Relaxed point defects in GaInO3 (Pnma)

Each is one defect in a periodic cell, named by the atoms that it adds and removes. Nearby atoms may have rearranged, and its site needn't be the most stable one. Unless it was free, the lattice is the bulk crystal's, which may come from another functional.

O in place of one Ga atom (Ga23In24O73, charge +1), loosely relaxed in r2SCAN:
120
Lattice="6.022 -9.6817 0 6.022 9.6817 0 0 0 12.6678" pbc="T T T"
O 8.4 -5.644 0.995
O 8.364 -2.464 0.993
O 2.38 -2.421 0.993
O 2.449 0.806 0.956
O 8.364 4.081 0.993
O 5.211 -5.671 1.102
O 5.231 -2.41 1.084
O 5.262 0.808 1.099
O 8.514 0.807 1.076
O 5.228 4.026 1.081
O 5.212 7.287 1.099
O 5.74 -8.879 1.231
In 3.886 -4.011 1.194
In 9.793 -0.907 1.237
In 3.883 -0.805 1.227
In 3.881 2.42 1.229
In 9.792 2.523 1.241
In 3.885 5.628 1.193
Ga 6.82 -5.626 1.981
Ga 6.798 -2.426 2.013
O 0.717 0.803 1.993
Ga 6.836 0.808 2.024
Ga 6.795 4.046 2.008
Ga 6.821 7.246 1.976
O 6.906 -0.808 2.938
O 6.906 2.428 2.935
O 6.84 5.646 2.946
O 6.902 -7.138 3.04
O 6.84 -4.026 2.951
O 0.878 -0.921 3.035
O 3.858 -4.033 3.348
O 9.93 -0.792 3.337
O 9.93 2.406 3.34
O 3.858 5.65 3.347
O 3.885 -0.806 3.37
O 3.886 2.423 3.371
Ga 3.841 -5.641 4.308
Ga 3.827 -2.421 4.31
Ga 9.862 -2.423 4.307
Ga 3.814 0.808 4.316
Ga 9.864 0.805 4.326
Ga 3.827 4.039 4.309
In 6.92 -7.271 5.149
In 6.909 -4.03 5.11
In 0.897 -0.793 5.149
In 6.9 -0.805 5.113
In 6.901 2.422 5.108
In 6.909 5.648 5.106
O 8.259 -5.639 5.216
O 2.235 -2.424 5.212
O 8.261 -2.409 5.183
O 8.256 0.808 5.181
O 8.261 4.027 5.182
O 5.401 -5.646 5.326
O 5.404 -2.423 5.314
O 2.252 0.808 5.26
O 5.408 0.808 5.31
O 11.425 0.807 5.335
O 5.406 4.04 5.31
O 5.401 7.263 5.324
O 6.639 -4.031 7.346
O 6.637 -0.804 7.34
O 6.638 2.419 7.337
O 6.639 5.645 7.343
O 6.635 -7.259 7.358
O 0.613 -0.808 7.358
O 9.806 -0.807 7.443
O 9.806 2.421 7.442
In 5.126 -5.644 7.546
O 3.785 -4.029 7.461
O 3.789 -0.808 7.459
O 3.79 2.423 7.457
O 3.785 5.642 7.459
In 5.126 7.258 7.545
In 5.135 -2.419 7.557
In 5.13 0.808 7.554
In 11.148 0.807 7.56
In 5.136 4.033 7.553
Ga 8.214 -0.807 8.334
Ga 8.214 2.421 8.331
Ga 8.212 -4.039 8.352
Ga 2.196 -0.807 8.352
Ga 2.197 2.421 8.351
Ga 8.211 5.648 8.351
O 8.176 -5.65 9.304
O 2.154 -2.42 9.302
O 8.18 -2.416 9.296
O 2.151 0.807 9.297
O 8.184 0.808 9.286
O 8.178 4.028 9.296
O 5.156 -5.657 9.705
O 5.185 -2.414 9.721
O 5.187 0.807 9.721
O 11.171 0.806 9.716
O 5.184 4.025 9.718
O 5.155 7.266 9.704
Ga 5.195 -4.04 10.646
Ga 11.23 -0.813 10.65
Ga 5.194 5.648 10.645
Ga 5.21 -7.259 10.653
Ga 5.221 -0.802 10.676
Ga 5.219 2.416 10.675
In 8.134 -5.657 11.449
In 2.113 -2.414 11.446
In 8.12 -2.439 11.431
In 2.125 0.805 11.437
In 8.169 0.807 11.419
In 8.121 4.051 11.432
O 6.784 -7.276 11.577
O 6.777 -4.05 11.563
O 3.613 -4.045 11.643
O 0.762 -0.796 11.573
O 6.82 -0.795 11.58
O 6.819 2.409 11.58
O 3.613 5.657 11.643
O 6.776 5.662 11.563
O 3.629 -0.811 11.657
O 9.678 -0.78 11.713
O 3.629 2.424 11.659
O 9.679 2.392 11.716

O in place of one Ga atom (Ga23In24O73, charge -1), loosely relaxed in r2SCAN:
120
Lattice="6.022 -9.6817 0 6.022 9.6817 0 0 0 12.6678" pbc="T T T"
O 2.643 0.772 0.902
O 5.31 7.172 0.928
O 8.413 -5.653 1.005
O 5.214 -5.58 1.008
O 2.408 -2.436 0.998
O 8.481 -2.395 1.043
O 8.386 4.057 0.982
O 5.284 -2.411 1.099
O 5.407 0.797 1.056
O 8.564 0.783 1.072
O 5.233 4.003 1.097
In 3.881 -3.983 1.216
In 3.966 -0.784 1.184
In 3.945 2.358 1.174
In 3.902 5.629 1.206
In 9.86 2.522 1.257
In 10.186 -0.815 1.353
O 11.372 1.053 1.351
O 6.627 -8.215 1.924
Ga 6.802 -5.549 1.898
Ga 6.88 -2.386 2.001
Ga 6.938 0.78 2.024
Ga 6.819 3.985 1.996
Ga 6.847 7.192 1.996
O 6.868 -4.006 2.938
O 6.503 -7.111 2.956
O 6.851 -0.81 2.995
O 6.895 2.396 2.968
O 6.881 5.561 2.951
O 6.412 8.566 3.039
O 3.832 2.411 3.348
O 3.867 -4.044 3.38
O 3.829 -0.831 3.359
O 9.716 -0.796 3.419
O 9.779 2.449 3.405
O 3.87 5.654 3.364
Ga 3.805 -2.424 4.326
Ga 9.841 -2.424 4.345
Ga 3.797 0.79 4.281
Ga 9.812 0.829 4.343
Ga 3.81 4.023 4.287
Ga 3.787 -5.633 4.365
In 0.844 -0.834 5.004
In 6.88 -7.302 5.145
O 8.212 -5.68 5.145
In 6.88 -4.047 5.1
In 6.916 -0.817 5.132
In 6.886 2.419 5.116
In 6.874 5.655 5.094
O 8.238 -2.454 5.24
O 2.225 -2.437 5.241
O 2.198 0.786 5.175
O 5.39 -5.661 5.33
O 5.391 -2.427 5.324
O 5.376 0.796 5.305
O 8.236 0.816 5.284
O 11.391 0.811 5.327
O 5.372 4.018 5.314
O 8.224 4.044 5.271
O 5.35 7.212 5.388
O 6.642 -4.045 7.345
O 0.611 -0.805 7.324
O 6.628 2.408 7.348
O 6.628 5.629 7.343
O 6.642 -7.272 7.361
O 3.794 -4.048 7.432
O 3.785 -0.813 7.45
O 6.639 -0.816 7.358
O 3.772 2.414 7.445
O 9.818 2.411 7.448
In 5.128 -2.43 7.546
O 9.798 -0.817 7.452
In 5.122 0.8 7.535
In 11.153 0.786 7.549
In 5.123 4.028 7.546
O 3.778 5.637 7.463
In 5.139 -5.657 7.575
In 5.134 7.255 7.561
Ga 2.182 -0.803 8.338
Ga 8.218 2.399 8.334
Ga 8.216 5.638 8.317
Ga 8.212 -4.027 8.362
Ga 8.215 -0.809 8.368
Ga 2.195 2.4 8.378
O 8.177 -5.649 9.287
O 2.159 -2.432 9.262
O 8.202 -2.42 9.322
O 2.167 0.792 9.318
O 8.206 0.803 9.312
O 8.207 4.022 9.263
O 5.185 -5.642 9.724
O 5.226 -2.442 9.687
O 5.222 0.799 9.684
O 11.19 0.808 9.703
O 5.214 4.036 9.689
O 5.17 7.263 9.71
Ga 5.266 -0.82 10.627
Ga 11.265 -0.804 10.65
Ga 5.262 2.415 10.631
Ga 5.237 -7.264 10.658
Ga 5.251 -4.029 10.68
Ga 5.236 5.643 10.65
In 8.176 -5.657 11.432
In 2.151 -2.417 11.427
In 8.189 4.035 11.409
O 6.831 -7.265 11.528
In 8.222 -2.406 11.495
O 0.807 -0.807 11.536
O 6.865 -0.811 11.529
In 2.171 0.799 11.523
In 8.214 0.795 11.493
O 6.858 2.411 11.532
O 6.841 5.637 11.51
O 3.65 -4.033 11.636
O 6.847 -4.021 11.571
O 3.683 -0.872 11.581
O 3.676 2.466 11.585
O 3.65 5.635 11.635
O 9.749 -0.771 11.738
O 9.689 2.418 11.676

O in place of one Ga atom (Ga23In24O73, charge -3), loosely relaxed in r2SCAN:
120
Lattice="6.022 -9.6817 0 6.022 9.6817 0 0 0 12.6678" pbc="T T T"
O 8.4 -5.593 0.917
O 2.377 -2.49 0.962
O 8.396 -2.421 0.967
O 11.319 0.661 0.973
O 2.498 0.814 0.961
O 8.455 0.806 1.03
O 8.417 4.021 0.979
O 5.198 -2.372 1.079
O 5.288 0.781 1.061
O 5.225 3.96 1.069
O 5.251 7.146 1.054
O 5.267 -5.619 1.153
In 3.893 -4.025 1.242
In 9.96 -0.889 1.219
In 3.806 -0.779 1.248
In 3.841 2.37 1.247
In 3.888 5.589 1.2
In 9.965 2.428 1.277
Ga 6.875 -5.546 2.031
Ga 6.801 -2.338 1.965
Ga 6.843 0.81 1.987
Ga 6.82 3.973 1.972
Ga 6.832 7.194 2.014
O 5.309 -8.483 2.41
O 6.82 -3.883 2.949
O 6.878 2.401 2.945
O 6.862 5.539 2.945
O 6.876 -0.778 2.955
O 0.897 -1.093 3.072
O 7.537 -6.558 3.325
O 9.8 -0.928 3.336
O 3.818 -3.984 3.409
O 3.904 -0.822 3.412
O 4.05 2.362 3.403
O 9.644 2.622 3.437
O 3.778 5.567 3.373
Ga 9.993 0.839 4.039
Ga 9.836 -2.491 4.318
Ga 3.856 0.785 4.348
Ga 3.645 3.936 4.322
Ga 3.771 -5.549 4.43
Ga 3.806 -2.398 4.391
In 0.92 -0.801 5.049
In 6.953 -7.252 5.134
In 6.94 -4.08 5.084
In 7 -0.801 5.1
O 8.366 0.802 5.077
In 6.977 2.413 5.082
In 6.859 5.659 5.085
O 8.273 -2.461 5.277
O 5.435 -2.415 5.333
O 2.288 0.807 5.293
O 5.464 0.778 5.34
O 11.446 0.842 5.26
O 5.369 4.002 5.286
O 5.368 7.227 5.347
O 5.392 -5.613 5.363
O 2.264 -2.457 5.384
O 8.228 4.095 5.389
O 8.355 -5.593 5.622
O 0.624 -0.787 7.32
O 6.68 -0.802 7.345
O 6.665 2.402 7.331
O 6.634 -7.287 7.364
O 6.628 -4.019 7.364
O 9.812 2.428 7.449
O 6.624 5.638 7.351
O 3.813 -4.038 7.467
In 5.15 -2.416 7.527
O 3.806 -0.802 7.47
O 9.814 -0.808 7.46
In 5.174 0.793 7.544
In 11.141 0.807 7.47
O 3.811 2.376 7.499
In 5.115 4.02 7.47
O 3.831 5.671 7.515
In 5.163 7.273 7.535
In 5.155 -5.649 7.553
Ga 8.224 -4.044 8.304
Ga 2.195 -0.794 8.345
Ga 8.223 2.422 8.346
Ga 8.216 5.642 8.301
Ga 8.233 -0.803 8.369
Ga 2.199 2.388 8.359
O 8.176 -5.653 9.256
O 2.162 -2.43 9.26
O 8.193 -2.43 9.278
O 2.155 0.793 9.334
O 8.203 0.814 9.313
O 8.208 4.038 9.282
O 5.211 4.019 9.648
O 5.168 -5.654 9.693
O 5.197 -2.421 9.685
O 5.214 0.793 9.699
O 11.176 0.802 9.659
O 5.188 7.262 9.681
Ga 5.204 -7.279 10.624
Ga 5.213 -4.034 10.629
Ga 11.232 -0.805 10.614
Ga 5.213 2.42 10.63
Ga 5.22 5.63 10.597
Ga 5.207 -0.814 10.659
In 8.159 -5.658 11.409
In 2.131 -2.432 11.427
In 8.165 -2.433 11.424
In 8.175 4.026 11.439
O 6.791 -7.248 11.499
O 6.807 -4.036 11.512
O 0.772 -0.834 11.495
O 6.822 -0.816 11.523
In 8.169 0.803 11.485
O 6.821 2.418 11.516
O 6.812 5.626 11.495
O 3.65 -4.055 11.638
O 3.621 -0.855 11.6
O 9.662 -0.814 11.624
In 2.093 0.801 11.564
O 3.632 2.449 11.581
O 3.644 5.648 11.591
O 9.678 2.414 11.667

O in place of one Ga atom (Ga23In24O73, charge -2, atomic moments summing to 0.9 μB), loosely relaxed in r2SCAN:
120
Lattice="6.022 -9.6817 0 6.022 9.6817 0 0 0 12.6678" pbc="T T T"
O 8.399 -5.572 0.917
O 2.5 0.821 0.947
O 2.374 -2.472 0.972
O 8.382 -2.407 0.97
O 8.449 0.814 0.999
O 8.398 4.052 0.974
O 5.205 -2.361 1.066
O 5.287 0.803 1.055
O 5.211 3.981 1.069
O 5.223 7.228 1.086
O 5.265 -5.647 1.185
In 3.909 -4.01 1.214
In 9.896 -0.852 1.226
In 3.815 -0.762 1.231
O 11.317 0.81 1.242
In 3.824 2.384 1.243
In 9.874 2.476 1.213
In 3.893 5.623 1.188
Ga 6.888 -5.529 2.042
Ga 6.793 -2.328 1.973
Ga 6.833 0.827 1.976
Ga 6.798 4.006 1.972
Ga 6.824 7.232 2.011
O 5.727 -8.791 2.566
O 6.959 2.421 2.926
O 6.831 5.582 2.932
O 6.807 -3.874 2.96
O 6.891 -0.757 2.953
O 0.908 -1.036 3.073
O 7.591 -6.547 3.329
O 3.833 -4.034 3.372
O 3.907 -0.852 3.396
O 9.812 -0.891 3.358
O 4.089 2.349 3.398
O 9.894 2.463 3.352
O 3.763 5.572 3.355
Ga 9.943 0.781 4.22
Ga 3.81 -5.637 4.338
Ga 9.84 -2.497 4.31
Ga 3.843 0.762 4.319
Ga 3.606 3.927 4.291
Ga 3.819 -2.444 4.363
In 6.965 -7.247 5.143
In 6.94 -4.078 5.096
In 0.929 -0.819 5.085
In 6.971 -0.811 5.105
O 8.32 0.821 5.15
In 6.888 2.408 5.075
In 6.87 5.628 5.077
O 8.24 4.024 5.23
O 5.392 -5.644 5.338
O 2.262 -2.481 5.325
O 5.427 -2.436 5.328
O 8.272 -2.447 5.26
O 2.283 0.803 5.273
O 5.438 0.759 5.334
O 11.457 0.823 5.318
O 5.355 4.008 5.276
O 5.379 7.224 5.329
O 8.354 -5.588 5.633
O 0.633 -0.806 7.332
O 6.667 -0.812 7.341
O 6.645 2.408 7.322
O 6.633 5.627 7.324
O 6.634 -7.282 7.372
O 3.795 -4.045 7.446
O 6.619 -4.024 7.361
O 9.818 -0.805 7.445
O 9.813 2.421 7.443
In 5.144 -5.652 7.54
In 5.139 -2.425 7.528
O 3.799 -0.811 7.471
In 5.164 0.788 7.55
In 11.158 0.805 7.511
O 3.804 2.373 7.499
In 5.095 4.023 7.464
O 3.823 5.679 7.514
In 5.164 7.269 7.525
Ga 8.217 -4.043 8.307
Ga 8.233 -0.811 8.347
Ga 8.214 2.42 8.317
Ga 8.211 5.641 8.306
Ga 2.199 -0.801 8.361
Ga 2.198 2.394 8.366
O 8.171 -5.648 9.265
O 2.151 -2.438 9.272
O 8.187 -2.426 9.279
O 2.148 0.793 9.334
O 8.197 0.811 9.287
O 8.197 4.03 9.271
O 5.204 4.031 9.646
O 5.154 -5.65 9.686
O 5.185 -2.422 9.684
O 5.214 0.799 9.704
O 11.169 0.806 9.678
O 5.18 7.276 9.677
Ga 5.209 -7.264 10.621
Ga 5.207 -4.032 10.627
Ga 11.232 -0.804 10.626
Ga 5.207 2.432 10.628
Ga 5.207 5.641 10.589
Ga 5.201 -0.813 10.654
In 8.151 -5.65 11.414
In 2.117 -2.42 11.437
In 8.152 -2.429 11.426
In 8.145 0.808 11.44
In 8.152 4.044 11.417
O 6.783 -7.25 11.516
O 6.794 -4.035 11.522
O 0.759 -0.814 11.535
O 6.816 -0.813 11.522
In 2.107 0.81 11.549
O 6.816 2.429 11.519
O 6.791 5.643 11.509
O 3.64 -4.059 11.637
O 3.615 -0.857 11.595
O 3.626 2.466 11.579
O 3.639 5.672 11.596
O 9.672 -0.783 11.661
O 9.678 2.409 11.671

O in place of one In atom (Ga24In23O73, charge +1, atomic moments summing to 1.7 μB), loosely relaxed in r2SCAN:
120
Lattice="6.022 -9.6817 0 6.022 9.6817 0 0 0 12.6678" pbc="T T T"
O 5.26 -5.66 1.048
O 8.396 -5.637 0.985
O 2.372 -2.428 0.985
O 8.41 -2.416 1.012
O 8.419 0.808 1.026
O 8.41 4.031 1.012
O 5.26 7.278 1.049
O 5.248 -2.422 1.126
O 5.301 0.808 1.079
O 5.25 4.038 1.128
In 3.906 -4.031 1.216
In 3.892 -0.776 1.172
In 9.921 -0.806 1.23
O 11.272 0.808 1.159
In 3.893 2.392 1.172
In 9.922 2.423 1.229
In 3.908 5.648 1.215
O 2.473 0.809 1.262
Ga 6.832 -5.63 1.998
Ga 6.832 -2.413 2.031
Ga 6.84 0.808 2.041
Ga 6.834 4.029 2.033
Ga 6.832 7.249 1.999
Ga 0.84 0.81 2.052
O 6.826 -7.226 2.964
O 6.876 -4.033 2.967
O 0.804 -0.837 2.965
O 6.901 -0.806 2.983
O 6.901 2.422 2.984
O 6.876 5.65 2.967
O 3.873 -4.036 3.366
O 3.899 -0.821 3.368
O 9.875 -0.815 3.37
O 3.899 2.438 3.368
O 9.876 2.434 3.369
O 3.872 5.656 3.366
Ga 3.838 -5.64 4.323
Ga 3.857 -2.418 4.317
Ga 9.859 -2.422 4.325
Ga 3.843 0.809 4.28
Ga 9.843 0.81 4.288
Ga 3.856 4.037 4.315
In 6.939 -7.251 5.081
In 6.938 -4.036 5.117
In 0.917 -0.814 5.081
In 6.93 -0.807 5.126
In 6.93 2.424 5.127
In 6.938 5.653 5.117
O 8.29 -5.644 5.238
O 2.268 -2.421 5.238
O 8.279 -2.421 5.244
O 2.257 0.809 5.217
O 8.286 0.808 5.249
O 8.279 4.037 5.243
O 5.417 -5.646 5.327
O 5.43 -2.434 5.335
O 5.422 0.808 5.315
O 11.439 0.809 5.27
O 5.43 4.051 5.334
O 5.418 7.263 5.326
O 6.639 -7.264 7.315
O 0.617 -0.803 7.315
O 6.665 -4.051 7.364
O 3.827 -0.822 7.439
O 6.654 -0.806 7.363
In 11.135 0.808 7.425
O 3.827 2.436 7.441
O 6.654 2.421 7.363
O 6.665 5.666 7.364
In 5.148 -5.645 7.535
O 3.808 -4.036 7.498
O 9.821 -0.816 7.506
In 5.157 0.807 7.526
O 9.82 2.432 7.508
O 3.809 5.651 7.499
In 5.148 7.26 7.534
In 5.175 -2.435 7.558
In 5.175 4.049 7.557
Ga 2.215 -0.878 8.245
Ga 2.214 2.49 8.246
Ga 8.23 -4.024 8.376
Ga 8.212 -0.803 8.378
Ga 8.211 2.419 8.379
Ga 8.231 5.638 8.376
O 2.082 0.806 9.136
O 8.171 -5.668 9.301
O 2.15 -2.4 9.301
O 8.215 -2.418 9.326
O 8.195 0.807 9.333
O 8.215 4.033 9.328
O 11.246 0.808 9.591
O 5.276 -5.709 9.729
O 5.2 -2.467 9.709
O 5.064 0.805 9.685
O 5.2 4.079 9.707
O 5.275 7.326 9.727
Ga 5.023 -7.317 10.541
Ga 11.042 -0.748 10.54
Ga 5.146 -0.823 10.646
Ga 5.146 2.433 10.646
Ga 5.236 -4.071 10.672
Ga 5.236 5.685 10.666
In 8.272 -5.689 11.439
In 2.247 -2.377 11.439
O 6.85 -4.15 11.532
In 8.104 -2.446 11.478
O 6.765 -0.833 11.508
In 8.045 0.807 11.501
O 6.766 2.447 11.507
In 8.102 4.06 11.479
O 6.848 5.765 11.529
O 3.654 -4.082 11.645
O 1.349 0.807 11.552
O 3.655 5.697 11.643
O 6.654 -7.704 11.659
O 3.659 -0.902 11.688
O 9.601 -0.777 11.651
O 0.63 -0.363 11.659
O 9.602 2.392 11.651
O 3.66 2.515 11.688

O in place of one In atom (Ga24In23O73, charge -1), loosely relaxed in r2SCAN:
120
Lattice="6.022 -9.6817 0 6.022 9.6817 0 0 0 12.6678" pbc="T T T"
O 8.378 -5.647 0.987
O 2.355 -2.418 0.985
O 8.398 -2.43 1.016
O 8.405 0.808 1.027
O 8.398 4.045 1.016
O 5.239 -5.642 1.059
O 5.237 -2.419 1.137
O 5.295 0.807 1.097
O 5.237 4.034 1.138
O 5.241 7.259 1.058
In 3.883 -4.016 1.197
In 3.881 -0.769 1.168
In 9.905 -0.814 1.226
O 11.225 0.808 1.223
In 3.882 2.385 1.169
In 9.906 2.43 1.226
In 3.884 5.632 1.198
O 2.487 0.808 1.321
Ga 6.815 -5.636 2.002
Ga 6.822 -2.413 2.032
Ga 0.827 0.81 2.036
Ga 6.836 0.807 2.043
Ga 6.823 4.029 2.034
Ga 6.815 7.255 2.004
O 6.808 -7.224 2.974
O 6.868 -4.034 2.966
O 0.786 -0.838 2.974
O 6.903 -0.809 2.986
O 6.903 2.424 2.986
O 6.869 5.651 2.966
O 3.864 -4.038 3.358
O 3.913 -0.826 3.37
O 9.862 -0.821 3.376
O 3.912 2.44 3.371
O 9.862 2.438 3.376
O 3.863 5.655 3.359
Ga 3.829 -5.637 4.325
Ga 3.853 -2.421 4.312
Ga 9.851 -2.427 4.327
Ga 3.839 0.806 4.273
Ga 9.846 0.809 4.294
Ga 3.852 4.037 4.311
In 6.924 -7.251 5.097
In 6.928 -4.039 5.118
In 0.902 -0.815 5.096
In 6.917 -0.805 5.137
In 6.916 2.421 5.137
In 6.927 5.655 5.118
O 8.277 -5.639 5.209
O 2.255 -2.427 5.209
O 8.268 -2.424 5.24
O 2.241 0.807 5.181
O 8.271 0.808 5.225
O 8.268 4.04 5.238
O 5.405 -5.634 5.326
O 5.431 -2.447 5.322
O 5.414 0.807 5.313
O 11.427 0.808 5.287
O 5.431 4.062 5.321
O 5.405 7.251 5.326
O 6.635 -7.248 7.304
O 3.824 -0.87 7.345
O 0.612 -0.82 7.302
O 3.824 2.484 7.349
O 6.668 -4.057 7.364
O 6.655 -0.8 7.358
O 6.654 2.416 7.357
O 6.668 5.672 7.363
O 3.813 -4.044 7.498
O 9.811 -0.808 7.459
In 5.081 0.807 7.549
In 11.162 0.808 7.488
O 9.81 2.423 7.46
O 3.814 5.659 7.498
In 5.149 -5.66 7.56
In 5.178 -2.437 7.556
In 5.177 4.053 7.556
In 5.15 7.274 7.56
Ga 2.23 -0.783 8.268
Ga 2.23 2.397 8.273
Ga 8.236 -4.057 8.382
Ga 8.22 -0.804 8.369
Ga 8.219 2.419 8.369
Ga 8.235 5.671 8.381
O 2.335 0.805 9.082
O 8.18 -5.7 9.291
O 2.158 -2.367 9.288
O 8.21 -2.43 9.31
O 8.217 0.807 9.322
O 8.21 4.044 9.31
O 11.162 0.808 9.638
O 5.232 -5.708 9.741
O 5.223 -2.46 9.704
O 5.26 0.808 9.693
O 5.224 4.076 9.704
O 5.234 7.326 9.743
Ga 5.12 -7.32 10.632
Ga 5.185 -0.813 10.648
Ga 11.145 -0.744 10.632
Ga 5.182 2.429 10.647
Ga 5.224 -4.065 10.671
Ga 5.222 5.682 10.671
O 1.303 0.809 11.267
In 8.193 -5.793 11.435
In 2.175 -2.278 11.432
O 6.844 -4.163 11.524
In 8.125 -2.47 11.463
O 6.8 -0.848 11.534
In 8.076 0.807 11.481
O 6.798 2.461 11.534
In 8.122 4.085 11.464
O 6.843 5.779 11.525
O 3.637 -4.041 11.639
O 3.637 5.656 11.64
O 3.711 -0.927 11.7
O 9.618 -0.794 11.666
O 9.616 2.411 11.666
O 3.71 2.541 11.701
O 6.658 -7.629 11.751
O 0.639 -0.423 11.75

O in place of one In atom (Ga24In23O73, charge -3), loosely relaxed in r2SCAN:
120
Lattice="6.022 -9.6817 0 6.022 9.6817 0 0 0 12.6678" pbc="T T T"
O 1.464 1.681 0.109
O 8.412 -5.559 1.011
O 2.409 -2.449 1.046
O 8.411 -2.423 0.988
O 5.308 0.82 1.011
O 8.402 0.802 0.977
O 8.389 4.03 0.992
O 5.196 -5.625 1.135
O 5.288 -2.477 1.08
In 3.817 2.376 1.096
O 5.234 4.02 1.087
In 3.864 -4.024 1.216
In 3.964 -0.824 1.158
In 9.922 -0.826 1.199
O 11.159 0.816 1.201
In 9.878 2.432 1.24
In 3.892 5.623 1.21
O 5.198 7.217 1.157
Ga 0.862 0.89 1.809
O 2.752 0.727 1.944
Ga 6.82 -5.63 1.979
Ga 6.85 -2.426 2.003
Ga 6.835 0.814 1.971
Ga 6.802 4.031 1.985
Ga 6.824 7.281 1.978
O 6.803 -7.212 2.938
O 0.741 -0.789 2.882
O 6.92 -0.802 2.923
O 6.932 2.42 2.931
O 6.862 5.643 2.941
O 6.865 -4.025 2.972
O 4.005 2.538 3.322
O 3.843 -4.084 3.39
O 4.083 -0.96 3.368
O 9.832 -0.814 3.375
O 9.843 2.412 3.4
O 3.833 5.669 3.383
Ga 3.697 0.792 3.939
Ga 3.834 -2.478 4.341
Ga 9.811 -2.411 4.322
Ga 9.812 0.79 4.322
Ga 3.822 4.054 4.314
Ga 3.803 -5.677 4.354
In 0.861 -0.799 5.018
In 6.893 -7.275 5.06
In 6.909 -4.053 5.123
In 6.815 -0.799 5.063
O 2.235 0.795 5.08
In 6.839 2.395 5.069
In 6.904 5.645 5.087
O 8.25 -5.659 5.215
O 2.213 -2.42 5.18
O 8.214 -2.402 5.223
O 5.324 0.807 5.206
O 8.212 0.793 5.217
O 8.222 4.008 5.239
O 5.389 -5.654 5.337
O 11.4 0.801 5.307
O 5.403 4.067 5.326
O 5.387 7.255 5.294
O 5.4 -2.487 5.367
O 6.646 -7.257 7.296
O 0.621 -0.825 7.277
O 6.629 -0.804 7.313
O 6.631 2.403 7.313
O 6.663 5.66 7.328
O 6.653 -4.068 7.363
O 3.784 -0.853 7.428
O 9.819 -0.798 7.404
O 3.789 2.445 7.405
O 9.83 2.399 7.44
O 3.791 5.652 7.405
O 3.814 -4.061 7.479
In 5.074 0.794 7.455
In 5.148 4.041 7.528
In 5.149 7.267 7.524
In 5.159 -5.679 7.587
In 5.155 -2.434 7.575
In 11.202 0.795 7.561
Ga 8.242 -4.054 8.342
Ga 2.185 -0.766 8.346
Ga 8.22 -0.805 8.296
Ga 2.204 2.366 8.337
Ga 8.215 2.411 8.304
Ga 8.226 5.668 8.356
O 8.195 -2.42 9.245
O 2.088 0.806 9.22
O 8.212 0.8 9.249
O 8.199 -5.677 9.265
O 2.157 -2.398 9.277
O 8.221 4.026 9.252
O 5.208 0.796 9.642
O 5.237 4.061 9.647
O 5.216 -2.464 9.702
O 11.203 0.762 9.726
O 5.174 7.262 9.655
O 5.26 -5.741 9.769
Ga 5.189 -0.806 10.64
Ga 5.235 2.418 10.599
Ga 5.258 5.661 10.631
Ga 5.235 -7.368 10.72
Ga 5.239 -4.071 10.684
Ga 11.29 -0.852 10.716
In 8.256 -5.705 11.411
In 8.162 -2.432 11.419
In 2.118 -2.266 11.45
In 8.156 0.793 11.42
In 8.178 4.056 11.419
O 6.873 -4.084 11.497
O 6.82 -0.82 11.489
O 6.857 2.428 11.46
O 6.858 5.67 11.502
O 3.647 -4.051 11.636
O 9.633 -0.815 11.624
O 3.67 5.682 11.609
O 3.743 -0.952 11.723
O 9.654 2.402 11.658
O 3.788 2.621 11.661
O 0.609 -0.963 11.839
O 6.691 -7.101 11.875
